Relaxed structures from a DFT study of an O vacancy near the interface of HfO2/SiO2 on Si(001)

They can include metastable forms and reference structures, such as a clean host or a free molecule. Learned potentials proposed many of the starting structures, and made any amorphous part.

A periodic cell (H4Hf33O129Si122, charge +2), relaxed in r2SCAN:
288
Lattice="10.8885 0 0 0 10.8885 0 1.0762 -0.3654 37.9438" pbc="T T T"
O 2.864 2.746 0.073
O 8.333 8.122 0.128
Si 4.037 3.874 0.274
Si 9.457 9.295 0.267
Si 1.611 1.746 0.4
Si 2.016 7.085 0.367
Si 4.117 9.413 0.4
Si 7.207 6.994 0.472
Si 7.51 1.817 0.587
Si 9.182 3.59 0.591
Si 0.247 8.173 1.529
Si 2.84 0.071 1.6
Si 5.672 2.804 1.65
Si 8.482 0.035 1.72
Si 3.031 5.484 1.7
Si 5.642 8.215 1.722
Si 0.114 2.781 1.826
Si 8.313 5.406 1.772
Si 4.275 1.397 2.97
Si 9.789 6.812 2.981
Si 1.54 9.552 2.985
Si 7.036 9.584 3.043
Si 6.936 4.127 3.145
Si 1.566 4.175 3.053
Si 4.354 6.82 3.109
Si 9.8 1.314 3.179
Si 5.633 0.043 4.376
Si 8.359 2.724 4.424
Si 2.932 2.757 4.366
Si 0.219 5.506 4.424
Si 2.922 8.204 4.369
Si 8.411 8.18 4.36
Si 0.267 -0.034 4.482
Si 5.653 5.485 4.522
Si 1.614 1.388 5.78
Si 6.991 1.379 5.768
Si 4.259 4.097 5.789
Si 9.741 4.106 5.763
Si 1.577 6.86 5.766
Si 7.065 6.851 5.796
Si 9.744 9.514 5.783
Si 4.291 9.556 5.753
Si 8.37 0.011 7.102
Si 0.22 2.742 7.122
Si 5.643 2.743 7.125
Si 2.918 5.487 7.122
Si 0.215 8.173 7.15
Si 5.668 8.204 7.129
Si 2.958 0.03 7.151
Si 8.399 5.462 7.154
Si 4.324 1.388 8.514
Si 9.723 1.373 8.469
Si 1.571 4.128 8.48
Si 7.004 4.094 8.488
Si 4.302 6.821 8.486
Si 9.754 6.82 8.526
Si 1.577 9.539 8.491
Si 7.038 9.558 8.493
Si 11.062 -0.013 9.822
Si 8.35 2.718 9.843
Si 2.963 2.795 9.825
Si 5.705 0.032 9.859
Si 5.656 5.456 9.856
Si 11.108 5.454 9.873
Si 2.957 8.19 9.852
Si 8.376 8.187 9.869
Si 1.568 1.392 11.062
Si 9.688 4.099 11.183
Si 1.591 6.828 11.214
Si 7.002 6.823 11.219
Si 4.368 9.541 11.192
Si 7.034 1.366 11.282
Si 4.325 4.11 11.267
Si 9.712 9.544 11.264
Si 2.984 0.102 12.384
Si 11.056 2.664 12.417
Si 2.968 5.514 12.599
Si 8.356 5.473 12.578
Si 5.693 8.181 12.632
Si 11.114 8.178 12.578
Si 8.334 -0.033 12.695
Si 5.686 2.734 12.655
Si 1.518 4.045 13.698
Si 1.689 9.616 13.719
Si 4.287 1.32 13.931
Si 9.79 1.335 13.925
Si 7.037 4.117 14.026
Si 9.742 6.825 13.954
Si 4.271 6.9 14.044
Si 7.008 9.49 14.16
Si 2.616 2.522 15.045
Si 0.574 0.192 15.13
Si 10.939 5.177 15.085
Si 8.74 2.968 15.21
Si 3.296 8.76 15.182
Si 5.094 10.402 15.238
Si 5.878 5.752 15.31
Si 8.238 7.857 15.477
O 1.577 1.392 15.634
O 9.854 4.08 15.73
O 7.062 6.771 15.792
H 0.842 5.795 16.176
O 3.039 3.395 16.367
O 11.18 10.214 16.512
H 5.352 -0.066 16.649
O 8.178 2.196 16.555
O 2.486 8.604 16.645
O 5.184 5.342 16.738
O 8.881 8.103 17
Si 1.275 9.323 17.453
Si 2.59 3.412 17.908
O 6.453 3.455 18.041
O 10.006 5.915 18.037
Si 7.877 2.683 18.056
O 1.067 3.99 18.106
Si 5.323 4.605 18.143
Si 9.795 7.513 18.199
O 11.241 8.228 18.21
O 2.686 1.904 18.47
O 9.217 3.475 18.568
O 3.817 4.211 18.646
Si 10.496 4.495 18.645
O 1.945 10.244 18.612
O 7.583 1.458 19.06
O 5.944 5.543 19.333
Si 2.069 0.753 19.379
O 9.1 7.772 19.695
O 0.587 1.307 19.83
O 6.727 10.087 20.132
O 10.719 4.73 20.241
Si 7.605 0.56 20.378
O 9.195 0.254 20.656
O 2.971 0.544 20.717
Si 6.331 5.156 20.846
Si 10.522 1.042 21.077
O 7.789 4.566 21.223
Si 9.237 7.969 21.287
Hf 6.03 8.768 21.376
O 5.231 4.101 21.462
O 6.261 6.618 21.585
O 3.238 5.771 21.707
O 7.086 1.231 21.755
Hf 9.721 4.462 21.824
O 10.278 9.018 21.814
O 10.133 2.397 21.977
O 4.135 8.303 21.991
O 2.725 3.172 22.092
O 9.381 6.553 22.13
O 1.586 7.819 22.14
O 7.852 8.435 22.09
Si 3.825 4.336 22.18
O 11.41 0.343 22.276
Si 3.007 7.205 22.38
Hf 2.89 1.094 22.582
O 5.707 10.036 22.905
O 11.245 4.873 23.186
Hf 0.726 9.284 23.189
Hf 7.558 6.577 23.319
Hf 6.672 0.811 23.647
O 4.603 1.614 23.613
O 2.673 10.096 23.551
O 1.57 1.881 23.866
O 3.823 4.473 23.867
O 6.403 4.966 23.861
Hf 10.412 1.61 24.003
O 8.426 2.107 24.04
O 8.83 4.912 24.026
O 3.299 7.15 24.059
Hf 1.772 3.878 24.22
O 5.873 7.587 24.154
Hf 4.386 9.088 24.171
O 11.459 7.849 24.682
O 10.566 10.606 24.681
Hf 10.405 6.075 24.762
O 8.71 7.431 24.779
Hf 7.495 3.66 25.044
Hf 4.975 5.902 25.012
O 7.366 10.412 25.098
O 10.935 3.095 25.315
O 6.451 1.859 25.45
O 1.309 5.475 25.509
O 4.625 -0.161 25.56
Hf 4.448 2.359 25.605
O 2.626 3.084 25.942
O 5.504 4.052 26.055
Hf 2.112 7.289 26.074
O 3.714 8.596 26.122
O 6.632 6.26 26.307
O 3.668 5.942 26.523
Hf 6.354 -0.075 26.723
Hf 8.262 7.55 26.726
Hf 10.686 10.434 26.707
O 1.627 0.714 26.85
O 9.879 6.133 26.777
O 1.402 9.138 26.892
O 9.906 1.383 26.956
O 7.981 3.81 26.951
Hf 0.981 2.644 27.207
Hf 3.188 10.304 27.182
O 9.794 8.715 27.339
O 4.578 1.431 27.383
O 6.866 8.93 27.438
Hf 6.464 4.994 27.903
O 1.89 6.968 28.119
O 7.113 1.132 28.2
O 10.356 3.745 28.2
Hf 8.813 2.361 28.321
O 2.223 3.791 28.356
Hf 3.29 5.53 28.536
O 7.952 6.304 28.524
O 4.831 10.083 28.56
O 4.846 3.939 28.657
Hf 9.784 5.574 28.801
O 5.157 6.507 28.787
Hf 11.499 8.58 28.91
O 10.57 10.444 28.859
Hf 5.55 2.17 29.131
O 2.397 9.733 29.058
Hf 5.824 8.348 29.167
O 0.983 1.832 29.342
O 7.323 3.531 29.362
O 10.704 6.981 29.799
O 3.858 1.434 29.95
O 9.236 1.852 30.221
Hf 2.372 2.95 30.236
O 7.386 8.414 30.282
O 2.786 5.122 30.39
Hf 3.515 10.359 30.489
Hf 10.865 0.495 30.601
O 9.567 4.585 30.734
O 4.65 8.745 30.829
O 11.553 9.299 30.872
O 5.873 2.526 31.22
Hf 7.927 3.233 31.413
O 1.961 0.825 31.553
O 1.067 3.599 31.68
Si 7.671 8.461 31.87
O 3.548 3.397 32.03
Si 10.611 4.448 31.967
O 7.078 4.944 32.02
O 2.45 7.255 32.16
O 9.11 7.833 32.157
Hf 11.082 7.886 32.214
O 9.863 0.146 32.3
O 7.442 9.985 32.335
Si 4.858 2.596 32.516
Hf 2.581 5.217 32.47
O 11.274 5.822 32.478
O 7.788 1.721 32.638
O 6.465 7.597 32.648
O 3.163 9.836 32.614
O 4.266 1.11 32.854
O 4.719 5.949 32.89
Hf 4.091 7.984 32.928
Si 8.394 0.266 32.964
Si 2.75 0.48 32.977
Si 6.383 5.952 33.047
O 9.747 3.603 33.067
O 5.453 3.325 33.835
O 11.142 8.785 33.919
O 1.916 0.796 34.275
O 2.408 5.264 34.403
O 7.192 5.883 34.449
O 8.252 0.086 34.572
O 3.437 7.652 34.746
Si 9.972 3.451 34.754
O 11.503 2.894 35.038
O 8.761 2.533 35.249
O 9.633 4.948 35.243
O 9.253 7.494 35.196
O 3.476 2.565 35.266
Si 1.953 1.967 35.431
Si 5.105 2.815 35.382
Si 2.445 6.514 35.436
Si 10.724 8.197 35.382
O 6.18 1.578 35.507
Si 8.475 6.092 35.458
Si 7.793 1.261 35.592
O 11.832 7.06 35.671
O 5.436 3.835 36.597
O 10.788 9.278 36.599
O 1.876 1.266 36.877
O 2.872 5.944 36.879
O 7.847 6.025 36.94
O 8.145 0.803 37.076
H 5.839 9.618 37.128
H 10.71 3.624 37.183
O 4.106 7.917 37.847

A periodic cell (H4Hf33O129Si122, charge +2), relaxed in r2SCAN:
288
Lattice="10.8885 0 0 0 10.8885 0 1.0762 -0.3654 37.9438" pbc="T T T"
O 2.871 2.751 0.092
O 8.342 8.123 0.149
Si 4.044 3.879 0.292
Si 9.463 9.3 0.287
Si 1.616 1.752 0.416
Si 2.027 7.093 0.374
Si 4.128 9.42 0.407
Si 7.205 7.005 0.49
Si 7.515 1.814 0.592
Si 9.185 3.591 0.601
Si 0.258 8.176 1.538
Si 2.849 0.074 1.605
Si 8.491 0.04 1.733
Si 5.682 2.805 1.658
Si 3.04 5.491 1.71
Si 5.649 8.227 1.738
Si 0.119 2.788 1.838
Si 8.318 5.409 1.776
Si 4.285 1.398 2.974
Si 9.799 6.812 2.982
Si 1.553 9.554 2.99
Si 1.576 4.18 3.059
Si 4.364 6.824 3.117
Si 7.047 9.59 3.054
Si 9.81 1.317 3.188
Si 6.947 4.128 3.15
Si 5.644 0.047 4.381
Si 8.37 2.726 4.428
Si 2.944 2.76 4.366
Si 0.229 5.509 4.427
Si 2.933 8.208 4.373
Si 8.424 8.181 4.36
Si 0.281 -0.032 4.484
Si 5.665 5.487 4.524
Si 1.63 1.389 5.778
Si 7.004 1.38 5.769
Si 4.272 4.097 5.787
Si 9.755 4.107 5.763
Si 1.59 6.862 5.765
Si 7.081 6.851 5.794
Si 9.759 9.513 5.78
Si 4.305 9.557 5.754
Si 2.974 0.031 7.147
Si 8.386 0.01 7.096
Si 0.236 2.742 7.117
Si 5.658 2.744 7.122
Si 2.932 5.487 7.116
Si 0.23 8.174 7.146
Si 5.685 8.205 7.124
Si 8.415 5.463 7.15
Si 4.342 1.388 8.507
Si 9.741 1.37 8.459
Si 1.589 4.127 8.472
Si 7.021 4.093 8.481
Si 4.319 6.819 8.475
Si 9.772 6.818 8.518
Si 1.595 9.539 8.484
Si 7.057 9.556 8.486
Si 5.724 0.031 9.848
Si 11.081 -0.013 9.811
Si 8.369 2.715 9.829
Si 2.983 2.795 9.814
Si 5.672 5.455 9.845
Si 2.977 8.188 9.839
Si 11.126 5.452 9.863
Si 8.396 8.184 9.859
Si 1.59 1.39 11.047
Si 9.709 4.092 11.167
Si 1.614 6.824 11.199
Si 7.022 6.817 11.203
Si 4.39 9.536 11.175
Si 9.735 9.54 11.248
Si 7.056 1.364 11.267
Si 4.344 4.109 11.255
Si 3.006 0.097 12.364
Si 11.082 2.664 12.401
Si 5.709 2.733 12.638
Si 2.989 5.512 12.587
Si 8.372 5.46 12.557
Si 5.717 8.178 12.612
Si 11.137 8.173 12.559
Si 8.359 -0.034 12.673
Si 1.542 4.042 13.688
Si 1.717 9.607 13.697
Si 4.313 1.314 13.905
Si 9.82 1.327 13.899
Si 9.763 6.81 13.92
Si 7.059 4.108 14.016
Si 4.3 6.895 14.025
Si 7.036 9.488 14.132
Si 2.643 2.51 15.019
Si 0.602 0.182 15.104
Si 10.954 5.171 15.068
Si 8.768 2.952 15.185
Si 3.339 8.764 15.152
Si 5.13 10.402 15.211
Si 5.903 5.748 15.296
Si 8.264 7.849 15.431
O 1.602 1.383 15.611
O 9.871 4.072 15.719
O 7.086 6.771 15.774
H 0.843 5.806 16.159
O 3.076 3.368 16.349
O 8.218 2.151 16.522
O 11.212 10.204 16.486
H 5.382 -0.069 16.624
O 2.551 8.626 16.625
O 5.208 5.347 16.728
O 8.933 8.102 16.937
Si 1.317 9.315 17.419
Si 2.585 3.398 17.877
O 6.423 3.371 17.949
Si 7.873 2.648 18.008
O 1.058 3.977 18.03
O 10.007 5.907 18.038
Si 5.329 4.55 18.102
Si 9.839 7.514 18.139
O 11.306 8.18 18.138
O 2.646 1.9 18.464
O 9.178 3.486 18.534
O 3.818 4.194 18.619
Si 10.493 4.468 18.601
O 1.947 10.231 18.603
O 7.601 1.442 19.043
O 6.009 5.433 19.308
Si 2.034 0.744 19.368
O 9.154 7.858 19.612
O 11.425 1.264 19.815
O 6.685 10.096 20.127
O 10.754 4.63 20.197
Si 7.571 0.56 20.371
O 9.147 0.242 20.709
O 2.937 0.552 20.706
Si 6.272 5.12 20.852
Si 10.5 1.012 21.089
Si 9.265 7.968 21.208
O 7.744 4.684 21.415
Hf 5.984 8.755 21.351
O 5.195 4.045 21.452
O 6.095 6.589 21.565
O 7.014 1.263 21.723
O 3.236 5.757 21.728
Hf 9.82 4.448 21.83
O 9.451 6.512 21.941
O 10.242 9.017 21.851
O 10.121 2.375 21.985
O 4.102 8.316 22
O 7.823 8.326 21.963
O 2.694 3.164 22.097
Si 3.804 4.315 22.199
O 1.573 7.789 22.18
O 11.413 0.326 22.272
Si 3.005 7.192 22.406
Hf 2.856 1.087 22.572
O 5.656 10.044 22.85
Hf 7.625 6.381 23.061
O 11.262 4.882 23.18
Hf 0.698 9.25 23.226
O 2.65 10.089 23.532
Hf 6.586 0.81 23.595
O 4.613 1.621 23.578
O 1.568 1.865 23.88
O 3.827 4.439 23.883
O 6.422 4.964 23.874
Hf 10.416 1.587 24.019
O 8.879 4.814 24.002
O 8.392 1.981 24.054
O 3.365 7.152 24.067
Hf 1.756 3.873 24.226
O 5.966 7.669 24.227
Hf 4.329 9.137 24.191
O 8.726 7.324 24.486
O 11.456 7.821 24.717
O 10.586 10.607 24.686
Hf 10.357 6.064 24.912
Hf 7.499 3.61 25.038
Hf 5.009 5.916 25.035
O 6.991 10.179 25.091
O 10.911 3.083 25.33
O 6.437 1.78 25.459
O 1.369 5.453 25.477
O 4.407 -0.042 25.618
Hf 4.421 2.42 25.587
Hf 7.523 8.291 25.788
O 2.601 3.074 25.957
O 5.539 4.062 25.988
O 3.569 8.64 26.098
Hf 2.062 7.231 26.161
O 6.612 6.424 26.349
O 3.69 5.95 26.538
O 9.103 9.059 26.651
Hf 10.52 10.345 26.746
O 1.591 0.703 26.835
Hf 6.121 0.085 26.858
O 7.996 3.856 26.918
O 10.197 6.282 26.891
O 9.889 1.351 27.034
O 1.222 9.044 27.029
Hf 0.964 2.62 27.239
Hf 3.04 10.305 27.197
O 4.627 1.59 27.411
O 6.498 9.023 27.394
Hf 6.592 5.147 27.933
O 7.09 1.17 28.249
O 10.356 3.757 28.219
O 2.022 6.983 28.229
Hf 8.817 2.404 28.357
O 2.251 3.737 28.387
O 4.948 4.051 28.632
Hf 3.377 5.479 28.575
O 4.755 10.236 28.594
Hf 9.863 5.664 28.777
O 8.005 6.129 28.811
O 5.167 6.577 28.83
O 10.455 10.154 28.877
Hf 11.699 8.534 29.098
O 2.385 9.868 29.133
Hf 5.579 2.288 29.177
Hf 5.771 8.42 29.198
O 0.95 1.762 29.342
O 7.34 3.506 29.409
O 10.756 7.013 29.94
O 3.86 1.555 29.983
O 9.244 1.785 30.209
Hf 2.311 2.934 30.286
O 7.364 8.493 30.261
O 2.78 5.093 30.404
Hf 3.551 10.493 30.537
Hf 10.814 0.421 30.569
O 9.598 4.552 30.769
O 4.619 8.832 30.85
O 11.637 9.322 30.985
O 5.874 2.576 31.267
Hf 7.94 3.284 31.438
O 1.941 0.87 31.568
O 1.068 3.617 31.76
Si 7.637 8.506 31.854
Si 10.604 4.456 32.021
O 3.529 3.415 32.069
O 7.075 4.969 32.057
O 2.436 7.261 32.148
O 9.072 7.88 32.164
Hf 11.036 7.874 32.248
O 9.855 0.123 32.291
O 7.409 10.025 32.341
Si 4.844 2.623 32.542
Hf 2.57 5.228 32.492
O 11.255 5.831 32.549
O 7.815 1.75 32.643
O 6.436 7.629 32.623
O 3.139 9.871 32.648
O 4.246 1.124 32.843
O 4.705 5.976 32.907
Hf 4.052 8.013 32.931
Si 8.389 0.286 32.965
Si 2.717 0.511 33.002
O 9.735 3.618 33.121
Si 6.367 5.993 33.058
O 5.446 3.333 33.867
O 11.133 8.783 33.951
O 1.887 0.833 34.297
O 2.404 5.273 34.425
O 7.168 5.941 34.466
O 8.256 0.105 34.574
Si 9.955 3.472 34.799
O 3.404 7.675 34.751
O 11.492 2.925 35.086
O 9.241 7.514 35.227
O 8.751 2.546 35.296
O 3.47 2.575 35.294
O 9.6 4.967 35.285
Si 5.101 2.819 35.408
Si 10.718 8.203 35.412
O 6.174 1.578 35.53
Si 1.941 1.994 35.462
Si 8.45 6.119 35.481
Si 2.433 6.526 35.451
Si 7.788 1.264 35.609
O 11.817 7.058 35.708
O 5.442 3.842 36.619
O 10.79 9.289 36.623
O 1.872 1.277 36.9
O 2.881 5.955 36.888
O 7.817 6.054 36.962
O 8.14 0.787 37.089
H 5.855 9.623 37.136
H 10.722 3.634 37.2
O 4.121 7.922 37.856

A periodic cell (H4Hf33O129Si122), relaxed in r2SCAN:
288
Lattice="10.8885 0 0 0 10.8885 0 1.0762 -0.3654 37.9438" pbc="T T T"
O 2.865 2.741 0.131
O 8.325 8.123 0.164
Si 9.465 9.283 0.226
Si 4.045 3.866 0.268
Si 1.603 1.745 0.414
Si 2.011 7.063 0.351
Si 4.112 9.4 0.402
Si 7.205 6.984 0.468
Si 7.517 1.809 0.552
Si 9.191 3.588 0.59
Si 0.247 8.163 1.514
Si 2.836 0.061 1.603
Si 5.683 2.792 1.639
Si 8.493 0.029 1.693
Si 3.036 5.476 1.698
Si 5.642 8.206 1.725
Si 0.11 2.777 1.845
Si 8.313 5.398 1.773
Si 4.28 1.389 2.964
Si 9.791 6.808 2.975
Si 1.534 9.539 2.982
Si 7.043 9.583 3.03
Si 6.936 4.116 3.142
Si 1.571 4.172 3.056
Si 4.35 6.814 3.111
Si 9.79 1.302 3.179
Si 5.638 0.036 4.37
Si 2.936 2.749 4.364
Si 8.355 2.715 4.426
Si 0.22 5.503 4.424
Si 2.918 8.197 4.371
Si 8.411 8.176 4.354
Si 0.263 -0.044 4.48
Si 5.651 5.476 4.519
Si 1.613 1.38 5.777
Si 6.988 1.372 5.771
Si 4.258 4.09 5.792
Si 9.74 4.101 5.761
Si 7.064 6.845 5.792
Si 1.574 6.855 5.771
Si 9.741 9.506 5.785
Si 4.291 9.55 5.751
Si 8.367 0.004 7.105
Si 0.219 2.736 7.122
Si 5.642 2.737 7.131
Si 2.915 5.479 7.126
Si 5.667 8.198 7.128
Si 2.957 0.025 7.15
Si 8.398 5.457 7.153
Si 0.211 8.167 7.155
Si 4.32 1.385 8.518
Si 9.722 1.368 8.47
Si 1.567 4.121 8.485
Si 7.005 4.089 8.492
Si 4.299 6.816 8.487
Si 9.749 6.814 8.531
Si 1.576 9.535 8.494
Si 7.032 9.553 8.498
Si 11.061 -0.015 9.827
Si 8.352 2.712 9.849
Si 2.959 2.789 9.833
Si 5.697 0.028 9.867
Si 11.103 5.448 9.881
Si 5.653 5.452 9.859
Si 2.955 8.185 9.856
Si 8.371 8.182 9.874
Si 1.568 1.385 11.073
Si 9.689 4.088 11.195
Si 1.589 6.823 11.22
Si 6.993 6.822 11.224
Si 4.358 9.538 11.202
Si 7.03 1.362 11.287
Si 4.32 4.109 11.273
Si 9.71 9.541 11.267
Si 2.97 0.09 12.407
Si 11.067 2.66 12.435
Si 2.968 5.516 12.612
Si 8.345 5.466 12.577
Si 5.683 8.181 12.641
Si 11.113 8.176 12.582
Si 8.332 -0.037 12.699
Si 5.679 2.73 12.659
Si 1.532 4.042 13.721
Si 1.672 9.608 13.752
Si 4.282 1.315 13.94
Si 9.79 1.327 13.929
Si 9.736 6.818 13.941
Si 7.017 4.124 14.027
Si 4.256 6.915 14.063
Si 7.005 9.484 14.166
Si 2.624 2.516 15.079
Si 10.94 5.184 15.084
Si 0.558 0.182 15.172
Si 8.73 2.971 15.186
Si 3.279 8.774 15.233
Si 5.854 5.756 15.327
Si 5.096 10.402 15.251
Si 8.242 7.845 15.474
O 1.569 1.386 15.623
O 9.844 4.085 15.686
O 7.059 6.764 15.775
H 0.838 5.81 16.169
O 3.049 3.33 16.421
O 8.166 2.19 16.506
O 11.191 10.242 16.57
H 5.37 -0.052 16.652
O 5.134 5.381 16.741
O 2.486 8.653 16.698
O 8.908 8.091 16.964
Si 1.275 9.358 17.545
O 6.449 3.492 17.933
Si 7.855 2.691 18.013
Si 2.579 3.381 17.97
O 10.024 5.907 18.009
O 1.055 3.974 18.088
Si 5.312 4.621 18.148
Si 9.782 7.498 18.208
O 11.221 8.238 18.234
O 9.208 3.466 18.503
O 2.663 1.896 18.581
O 3.814 4.209 18.653
Si 10.486 4.484 18.66
O 1.947 10.261 18.706
O 7.494 1.442 18.946
O 5.957 5.539 19.318
Si 2.054 0.76 19.539
O 9.002 7.737 19.641
O 11.446 1.279 19.924
O 6.684 10.049 20.005
O 10.707 4.715 20.235
Si 7.544 0.529 20.263
O 9.133 0.247 20.503
Si 6.385 5.157 20.837
O 2.925 0.576 20.884
Si 10.399 1.027 21.105
O 7.826 4.497 21.125
Si 9.2 7.975 21.238
Hf 6.008 8.781 21.336
O 5.273 4.128 21.459
O 6.386 6.632 21.537
O 7.055 1.234 21.624
O 10.373 8.935 21.6
O 3.261 5.743 21.706
Hf 9.721 4.448 21.857
O 4.155 8.219 21.867
O 10.049 2.407 21.958
O 9.317 6.559 22.081
O 7.865 8.546 22.079
O 2.813 3.142 22.194
Si 3.883 4.341 22.223
O 1.564 7.689 22.16
O 11.064 0.267 22.376
Si 3.028 7.184 22.384
O 5.398 10.266 22.587
Hf 3.126 1.015 22.797
Hf 0.695 9.213 23.139
O 11.286 4.838 23.166
Hf 7.593 6.611 23.348
O 2.596 9.938 23.332
Hf 6.562 0.868 23.507
O 4.872 1.953 23.539
O 1.58 1.788 23.782
O 6.469 4.984 23.849
O 3.847 4.565 23.885
Hf 10.421 1.499 24.03
O 8.402 1.974 24.012
O 8.867 4.86 23.995
O 3.37 7.216 24.06
O 5.897 7.604 24.053
Hf 1.827 3.817 24.178
Hf 4.473 9.2 24.17
O 11.467 7.798 24.66
O 10.566 10.518 24.738
Hf 10.459 6.008 24.78
O 8.758 7.416 24.81
O 6.332 10.129 24.863
Hf 7.5 3.595 25.035
Hf 5.039 5.919 25
O 3.789 0.32 25.066
O 10.972 3.087 25.277
O 6.547 1.687 25.526
O 1.41 5.481 25.474
Hf 4.51 2.241 25.699
O 2.677 3.024 25.903
O 5.582 4.015 26.003
Hf 2.179 7.343 26.007
O 3.762 8.789 26.068
O 6.682 6.27 26.335
O 3.761 6.031 26.516
Hf 7.064 -0.239 26.642
O 9.903 6.037 26.726
O 1.373 0.766 26.795
Hf 8.309 7.549 26.778
O 1.322 9.15 26.813
Hf 10.387 10.305 26.777
O 9.788 1.379 26.939
O 8.002 3.784 26.92
Hf 2.989 10.531 26.886
Hf 0.944 2.689 27.165
O 4.415 1.173 27.424
O 6.75 8.901 27.531
O 9.946 8.383 27.68
Hf 6.491 4.939 27.921
O 1.955 6.963 28.064
O 7.161 1.118 28.166
O 10.354 3.801 28.219
Hf 8.81 2.406 28.334
O 2.204 3.852 28.307
Hf 3.385 5.525 28.503
O 8.059 6.207 28.55
O 4.862 3.8 28.578
Hf 9.936 5.688 28.783
O 5.231 6.494 28.811
O 2.732 9.755 28.842
Hf 0.822 8.579 28.889
O 10.646 10.425 28.878
Hf 5.507 1.893 29.16
O 0.96 1.884 29.342
Hf 5.771 8.439 29.325
O 7.292 3.471 29.375
O 5.33 10.519 29.577
O 10.915 7.022 29.948
O 3.705 1.527 29.992
O 9.261 1.869 30.245
Hf 2.361 3.025 30.184
O 7.351 8.265 30.345
O 2.831 5.182 30.373
Hf 3.541 10.368 30.515
Hf 10.906 0.525 30.584
O 9.553 4.632 30.731
O 0.96 9.36 30.839
O 4.429 8.515 30.869
O 5.855 2.489 31.229
Hf 7.904 3.226 31.364
O 1.916 0.846 31.634
O 1.064 3.675 31.67
Si 7.694 8.423 31.916
O 3.531 3.437 32.032
Si 10.586 4.492 31.961
O 7.071 4.927 32.045
Hf 11.152 7.902 32.096
O 2.395 7.246 32.237
O 9.16 7.861 32.156
O 9.872 0.069 32.26
O 7.44 9.961 32.325
Si 4.829 2.616 32.497
Hf 2.53 5.216 32.451
O 11.237 5.848 32.533
O 7.827 1.714 32.624
O 6.497 7.587 32.728
O 3.219 9.854 32.707
Si 8.408 0.246 32.918
O 4.232 1.157 32.909
O 4.718 5.951 32.922
Hf 4.065 7.974 32.931
Si 2.737 0.485 33.009
O 9.77 3.613 33.078
Si 6.372 5.935 33.065
O 5.437 3.333 33.835
O 11.177 8.727 33.888
O 1.918 0.776 34.335
O 2.404 5.224 34.409
O 8.27 0.078 34.544
O 7.186 5.834 34.478
Si 9.983 3.453 34.737
O 3.421 7.631 34.791
O 11.506 2.894 35.076
O 9.246 7.478 35.208
O 8.784 2.527 35.258
O 3.48 2.557 35.326
O 9.638 4.93 35.286
Si 10.739 8.158 35.331
Si 1.953 1.966 35.448
Si 5.11 2.809 35.361
Si 2.435 6.481 35.423
O 6.196 1.58 35.504
Si 8.476 6.072 35.453
Si 7.809 1.255 35.551
O 11.819 7.018 35.71
O 5.441 3.813 36.606
O 10.785 9.246 36.569
O 1.862 1.279 36.913
O 2.862 5.911 36.887
O 7.848 6.018 36.951
O 8.148 0.793 37.053
H 5.839 9.611 37.138
H 10.758 3.644 37.207
O 4.107 7.9 37.864
